Relaxed surfaces of YLuO3 (Pnma)

Miller indices refer to the conventional cell with roughly a = 5.9 Å, b = 8.1 Å, c = 5.5 Å. A slab's termination, or an adsorbate's site, needn't be the most stable one. Unless it was free, the lattice is the bulk crystal's, which may come from another functional.

A (121) slab (16 Lu, 48 O and 16 Y atoms), relaxed in r2SCAN+rVV10 with the first 30 atoms held:
80
Lattice="8.0699 0 0 -0.4027 11.5019 0 0 0 26.3884" pbc="T T F"
Y 6.186 0.377 11.531
Y 1.994 0.261 11.648
O 6.061 7.976 11.67
Lu 0.201 3.03 11.757
Lu 4.236 3.03 11.757
Lu 0 8.781 11.757
Lu 4.035 8.781 11.757
O 2.009 9.586 11.844
Y 6.478 5.799 11.865
Y 2.286 5.684 11.983
O 2.228 3.131 12.56
O 4.481 5.117 12.56
O 0.602 6.928 12.738
O 7.87 1.154 12.761
O 4.911 10.447 12.988
O 7.395 4.292 13.4
O 4.839 2.083 13.628
O 3.634 7.811 13.651
O 2.411 0.105 13.829
O -0.244 9.621 13.829
Y 1.95 9.055 14.406
O 2.228 5.153 14.545
Y 5.828 8.939 14.523
Lu 0.403 0.206 14.632
Lu 4.438 0.206 14.632
Lu 0.201 5.957 14.632
Lu 4.236 5.957 14.632
Y 2.644 2.975 14.74
O 6.245 6.762 14.719
Y 6.523 2.86 14.858
O 6.858 10.104 7.798
O 3.998 2.355 8.122
O 2.078 5.464 8.101
O 4.072 7.978 8.127
O -0.129 3.707 8.164
Y 2.076 3.294 8.73
O 1.891 10.933 8.828
Lu 0.156 0.072 8.853
Lu 4.24 0.385 8.929
Y 6.01 3.192 8.874
Lu 0.129 5.784 8.886
Lu 3.892 6.049 8.992
Y 6.018 8.709 8.995
Y 2.301 8.826 9.109
O 6.31 1.022 9.253
O 6.025 5.7 9.363
O 0.227 7.927 9.54
O 4.442 9.972 9.972
O 1.125 1.803 10.126
O 3.385 4.277 10.191
O 3.067 7.201 10.583
O 7.547 10.661 10.742
O 0.48 5.003 10.795
O 3.986 1.003 10.952
O 6.239 3.114 11.03
O 6.47 0.123 15.358
O 0.653 2.233 15.437
O 4.759 4.077 15.646
O 3.757 9.736 15.593
O 1.169 7.537 15.806
O 0.851 10.462 16.197
O 3.514 1.434 16.262
O 7.865 4.767 16.416
O 4.01 6.811 16.849
O 6.281 9.039 17.025
O 6.399 2.214 17.135
Y 1.935 5.912 17.279
Y 6.288 6.03 17.393
Lu 0.344 8.69 17.396
Y 6.699 0.044 17.514
Lu 0.399 2.852 17.459
Lu 4.483 3.165 17.536
Lu 4.107 8.955 17.502
O 2.345 3.806 17.56
Y 2.16 11.445 17.659
O 4.365 11.031 18.224
O 0.641 0.881 18.266
O 0.164 6.76 18.262
O 2.158 9.274 18.287
O 5.448 4.635 18.59

A (100) slab (8 Lu, 24 O and 8 Y atoms), relaxed in r2SCAN+rVV10:
40
Lattice="5.5621 0 0 0 8.2057 0 0 0 26.2891" pbc="T T F"
O 2.077 4.246 8.025
O 2.077 8.062 8.025
O 4.85 6.154 8.316
Y 2.659 2.051 8.669
Lu 0.092 4.222 8.826
Lu 0.092 8.086 8.826
Y 2.803 6.154 8.909
O 0.573 2.051 9.072
O 3.915 0.678 9.95
O 3.915 3.424 9.95
O 0.909 4.707 10.651
O 0.909 7.601 10.651
O 3.551 6.154 11.176
Y 5.324 2.051 11.313
Lu 2.744 4.145 11.654
Lu 2.744 8.164 11.654
O 1.925 2.051 11.993
Y 0.062 6.154 12.118
O 4.421 0.648 12.844
O 4.421 3.455 12.844
O 1.64 4.75 13.445
O 1.64 7.558 13.445
Y 2.843 2.051 14.171
O 4.706 6.154 14.296
Lu 5.525 0.042 14.635
Lu 5.525 4.061 14.635
Y 2.543 6.154 14.976
O 0.77 2.051 15.113
O 3.69 0.605 15.638
O 3.69 3.498 15.638
O 1.134 4.781 16.339
O 1.134 7.527 16.339
O 3.354 6.154 17.217
Y 0.022 2.051 17.38
Lu 2.873 0.12 17.463
Lu 2.873 3.983 17.463
Y 5.44 6.154 17.62
O 2.069 2.051 17.973
O 4.858 0.144 18.264
O 4.858 3.959 18.264

A (210) slab (16 Lu, 48 O and 16 Y atoms), relaxed in r2SCAN+rVV10:
80
Lattice="5.5621 0 0 0 17.4218 0 0 0 28.3336" pbc="T T F"
Y 2.716 13.31 8.022
O 2.097 11.05 8.126
O 0.674 13.526 8.35
O 3.659 15.149 8.666
Lu 0.126 11.437 8.807
O 4.869 9.449 8.906
O 2.09 7.492 9.242
Y 2.851 9.559 9.559
O 3.887 12.544 9.613
Lu 0.132 7.826 10.011
Lu 2.782 16.37 10.112
Y 5.274 14.255 10.295
Y 2.657 5.753 10.683
O 0.77 11.814 10.722
O 2.067 3.548 10.776
O 1.874 14.7 11.024
O 0.566 5.938 11.06
O 3.916 7.577 11.328
O 4.452 16.166 11.284
Lu 0.08 3.808 11.545
O 1.007 9.015 11.478
Lu 2.664 12.556 11.465
O 3.505 10.521 11.624
O 1.983 0.191 11.678
O 4.774 1.892 11.787
O 4.35 13.601 12.288
O 3.931 4.962 12.375
Y 2.73 2.14 12.461
Y 5.528 10.746 12.507
Lu 0.045 0.09 12.651
Lu 2.741 8.781 12.755
Y 5.328 6.749 13.099
Y 2.92 15.576 13.141
O 1.584 12.389 13.319
O 1.019 3.923 13.383
O 1.927 6.953 13.745
O 0.812 15.662 13.816
O 4.603 8.742 13.877
Lu 5.552 13.633 14.085
O 3.933 17.291 14.089
O 1.152 1.231 14.245
Lu 2.771 4.89 14.249
O 3.593 2.861 14.518
O 1.822 9.78 14.457
O 4.708 11.569 14.589
O 4.365 6.133 15.015
O 3.8 14.599 14.951
Y 0.139 2.947 15.192
Y 2.547 11.773 15.235
Lu 5.522 9.741 15.579
Lu 2.826 1.01 15.682
Y 2.747 7.776 15.827
Y 5.511 16.382 15.873
O 1.569 4.921 16.045
O 1.15 13.56 15.959
O 1.993 16.63 16.547
O 4.764 0.909 16.656
O 0.724 8.001 16.709
Lu 2.861 14.714 16.789
Lu 5.445 5.966 16.868
O 3.788 9.508 16.856
O 1.671 2.356 17.05
O 1.135 10.945 17.005
O 4.655 3.822 17.309
O 3.347 12.584 17.273
O 3.551 6.708 17.611
O 4.848 14.975 17.558
Y 5.438 12.769 17.651
Y 2.493 4.267 18.038
Lu 0.001 2.152 18.222
Lu 2.914 10.697 18.322
O 1.106 5.979 18.72
Y 0.07 8.963 18.775
O 4.871 11.03 19.091
O 2.088 9.073 19.428
Lu 2.907 7.085 19.527
O 0.878 3.373 19.668
O 3.456 4.997 19.984
O 4.878 7.472 20.208
Y 5.497 5.213 20.312

A (120) slab (16 Lu, 48 O and 16 Y atoms), relaxed in r2SCAN+rVV10 with the first 32 atoms held:
80
Lattice="5.5621 0 0 0 14.2856 0 0 0 28.0992" pbc="T T F"
Lu 2.781 4.822 11.531
Lu 2.781 11.965 11.531
O 4.529 13.238 11.648
Y 2.667 8.672 11.726
O 0.813 1.608 11.781
O 1.748 6.672 12.053
O 4.529 5.366 12.688
Y 5.448 3.366 13.015
O 3.594 10.43 12.96
O 1.748 13.086 13.092
Lu 0 0.073 13.21
Lu 0 7.216 13.21
O 3.814 1.346 13.327
Y 0.114 11.065 13.405
O 1.968 4.001 13.46
O 1.033 9.065 13.732
O 3.814 7.759 14.367
O 4.749 12.823 14.639
Y 2.895 5.759 14.694
O 1.033 1.193 14.772
Lu 2.781 2.466 14.889
Lu 2.781 9.609 14.889
O 4.529 3.739 15.007
O 0.813 6.394 15.14
Y 2.667 13.459 15.085
O 1.748 11.458 15.412
O 4.529 10.152 16.046
O 3.594 0.931 16.318
Y 5.448 8.152 16.373
O 1.748 3.586 16.451
Lu 0 4.859 16.568
Lu 0 12.002 16.568
O 3.941 12.773 7.714
O 4.401 3.228 8.009
O 1.385 5.927 8.028
Y 3.026 10.891 8.042
O 4.146 8.97 8.063
Lu 2.868 0.214 8.295
Y 2.528 3.96 8.415
Lu 2.929 7.266 8.417
O 0.967 11.12 8.524
O 1.707 1.951 8.609
O 4.404 0.596 9.541
Lu 5.444 2.465 9.642
O 3.702 5.721 9.602
Y 5.402 12.852 9.613
O 1.671 8.196 9.737
Lu 0.005 9.596 9.713
Y 0.26 6.231 9.99
O 3.945 11.013 9.986
O 1.97 13.54 9.987
O 1.08 4.26 10.332
O 3.849 3.02 11.073
O 4.713 8.029 11.163
Y 2.88 1.033 11.386
O 1.087 10.591 11.406
Y 0.099 1.505 16.713
O 3.868 6.233 16.694
O 1.932 8.795 16.936
O 1.068 13.804 17.026
O 3.861 12.564 17.767
O 4.751 3.285 18.112
O 1.164 5.811 18.114
Y 3.041 10.593 18.11
Lu 2.786 7.228 18.386
O 4.452 8.628 18.362
Lu 2.663 0.074 18.458
Y 2.621 3.972 18.487
O 0.92 11.103 18.497
O 1.623 1.942 18.558
O 4.488 0.587 19.49
O 3.748 5.704 19.575
Lu 0.148 9.558 19.683
Y 5.309 12.864 19.684
Lu 0.087 2.324 19.804
O 1.365 7.854 20.037
Y 0.245 5.933 20.057
O 4.166 10.897 20.071
O 1.619 13.597 20.09
O 1.16 4.051 20.385

A (100) slab (12 Lu, 36 O and 12 Y atoms), relaxed in r2SCAN+rVV10 with the first 24 atoms held:
60
Lattice="5.5621 0 0 0 8.2057 0 0 0 32.136" pbc="T T F"
O 4.529 0.635 12.792
O 4.529 3.468 12.792
O 1.748 4.738 13.497
O 1.748 7.571 13.497
O 4.749 6.154 14.17
Y 2.895 2.051 14.266
Lu 0 0 14.606
Lu 0 4.103 14.606
Y 2.667 6.154 14.947
O 0.813 2.051 15.042
O 3.814 0.635 15.716
O 3.814 3.468 15.716
O 1.033 4.738 16.42
O 1.033 7.571 16.42
O 3.594 6.154 17.094
Y 5.448 2.051 17.189
Lu 2.781 0 17.53
Lu 2.781 4.103 17.53
Y 0.114 6.154 17.87
O 1.968 2.051 17.966
O 4.529 0.635 18.639
O 4.529 3.468 18.639
O 1.748 4.738 19.344
O 1.748 7.571 19.344
O 2.145 4.249 8.008
O 2.145 8.059 8.008
O 4.922 6.154 8.317
Y 2.732 2.051 8.653
Lu 0.161 4.218 8.811
Lu 0.161 8.09 8.811
Y 2.872 6.154 8.906
O 0.643 2.051 9.053
O 3.98 0.675 9.936
O 3.98 3.428 9.936
O 0.986 4.693 10.641
O 0.986 7.615 10.641
O 3.605 6.154 11.16
Y 5.409 2.051 11.299
Lu 2.815 4.124 11.662
Lu 2.815 8.185 11.662
O 2.01 2.051 12.009
Y 0.107 6.154 12.051
Y 2.888 2.051 20.085
O 4.791 6.154 20.127
Lu 0.034 0.021 20.474
Lu 0.034 4.082 20.474
Y 2.628 6.154 20.837
O 0.824 2.051 20.976
O 3.767 0.59 21.495
O 3.767 3.513 21.495
O 1.199 4.778 22.2
O 1.199 7.531 22.2
O 3.424 6.154 23.083
Y 0.091 2.051 23.23
Lu 2.942 0.116 23.325
Lu 2.942 3.987 23.325
Y 5.513 6.154 23.483
O 2.141 2.051 23.819
O 4.926 0.146 24.128
O 4.926 3.957 24.128

A (121) slab (24 Lu, 72 O and 24 Y atoms), relaxed in r2SCAN+rVV10 with the first 42 atoms held:
120
Lattice="8.0699 0 0 -0.4027 11.5019 0 0 0 32.1384" pbc="T T F"
O 4.911 10.447 12.988
O 7.395 4.292 13.4
O 4.839 2.083 13.628
O 3.634 7.811 13.651
O 2.411 0.105 13.829
O -0.244 9.621 13.829
Y 1.95 9.055 14.406
O 2.228 5.153 14.545
Y 5.828 8.939 14.523
Lu 0.403 0.206 14.632
Lu 4.438 0.206 14.632
Lu 0.201 5.957 14.632
Lu 4.236 5.957 14.632
Y 2.644 2.975 14.74
O 6.245 6.762 14.719
Y 6.523 2.86 14.858
O 6.464 0.308 15.435
O 0.647 2.293 15.435
O 4.839 4.104 15.613
O 3.634 9.832 15.636
O 1.078 7.623 15.863
O 3.561 1.468 16.275
O 7.87 4.987 16.526
O 0.602 10.761 16.503
O 3.992 6.797 16.704
O 6.245 8.783 16.704
Y 6.186 6.231 17.281
O 6.464 2.329 17.42
Y 1.994 6.115 17.398
Lu 0.403 3.133 17.507
Lu 4.438 3.133 17.507
Lu 0.201 8.884 17.507
Lu 4.236 8.884 17.507
Y 6.881 0.151 17.615
O 2.411 3.938 17.594
Y 2.689 0.036 17.733
O 2.228 8.985 18.31
O 4.481 10.971 18.31
O 1.005 1.28 18.488
O -0.2 7.008 18.511
O 5.314 4.799 18.738
O 7.395 10.146 19.15
O 6.822 10.175 7.777
O 4.026 2.375 8.113
O -0.093 3.695 8.149
O 2.111 5.459 8.079
O 4.056 8.052 8.204
Y 2.107 3.306 8.727
Lu 0.155 0.112 8.82
Lu 0.16 5.785 8.845
Lu 4.275 0.413 8.922
Y 6.018 3.249 8.852
O 1.909 10.995 8.852
Lu 3.89 6.09 8.995
Y 6.031 8.746 8.991
O 6.032 5.66 9.246
Y 2.278 8.881 9.227
O 6.341 1.092 9.297
O 0.235 7.928 9.494
O 1.142 1.82 10.128
O 4.563 10.066 10.051
O 3.389 4.301 10.21
O 3.083 7.184 10.621
O 7.562 10.634 10.691
O 0.502 5 10.765
O 3.986 1.039 10.946
O 6.224 3.322 11.03
Y 6.18 0.28 11.48
O 6.06 7.866 11.472
Y 1.965 0.252 11.582
O 2.016 9.56 11.6
Lu 0.218 3.012 11.739
Y 6.449 5.624 11.744
Lu -0.021 8.701 11.693
Lu 4.216 3.053 11.783
Lu 4.1 8.772 11.777
Y 2.305 5.629 12.003
O 2.198 3.158 12.596
O 4.49 5.133 12.617
O 7.864 1.135 12.714
O 0.666 6.985 12.771
O 3.973 2.106 19.367
O 4.845 7.955 19.425
O 0.149 3.958 19.522
O 2.441 5.932 19.543
Y 2.334 3.461 20.135
Lu 0.539 0.318 20.361
Lu 4.659 0.39 20.445
Y 6.26 3.467 20.394
Lu 0.423 6.038 20.355
Lu 4.421 6.079 20.399
O 2.22 11.033 20.538
Y 2.674 8.838 20.557
O 6.649 1.224 20.666
Y 6.529 8.811 20.658
O 6.484 5.768 21.109
O 0.653 8.052 21.192
O 4.137 4.091 21.374
O 4.744 9.959 21.447
O 1.556 1.907 21.517
O 1.25 4.79 21.929
O 3.497 7.27 22.011
O -0.327 10.526 22.087
O 4.404 1.163 22.644
O 6.368 7.998 22.841
Y 2.361 0.21 22.911
O 6.677 3.43 22.892
Y 6.678 0.345 23.147
Lu 0.749 3.001 23.144
Lu 0.364 8.678 23.217
Lu 4.479 3.306 23.293
Y 6.691 5.842 23.287
Lu 4.484 8.978 23.318
O 2.328 9.598 23.286
Y 2.532 5.784 23.412
O 0.583 1.038 23.935
O 4.732 5.396 23.989
O 0.613 6.716 24.026
O 2.528 3.631 24.06
O 5.485 10.417 24.362
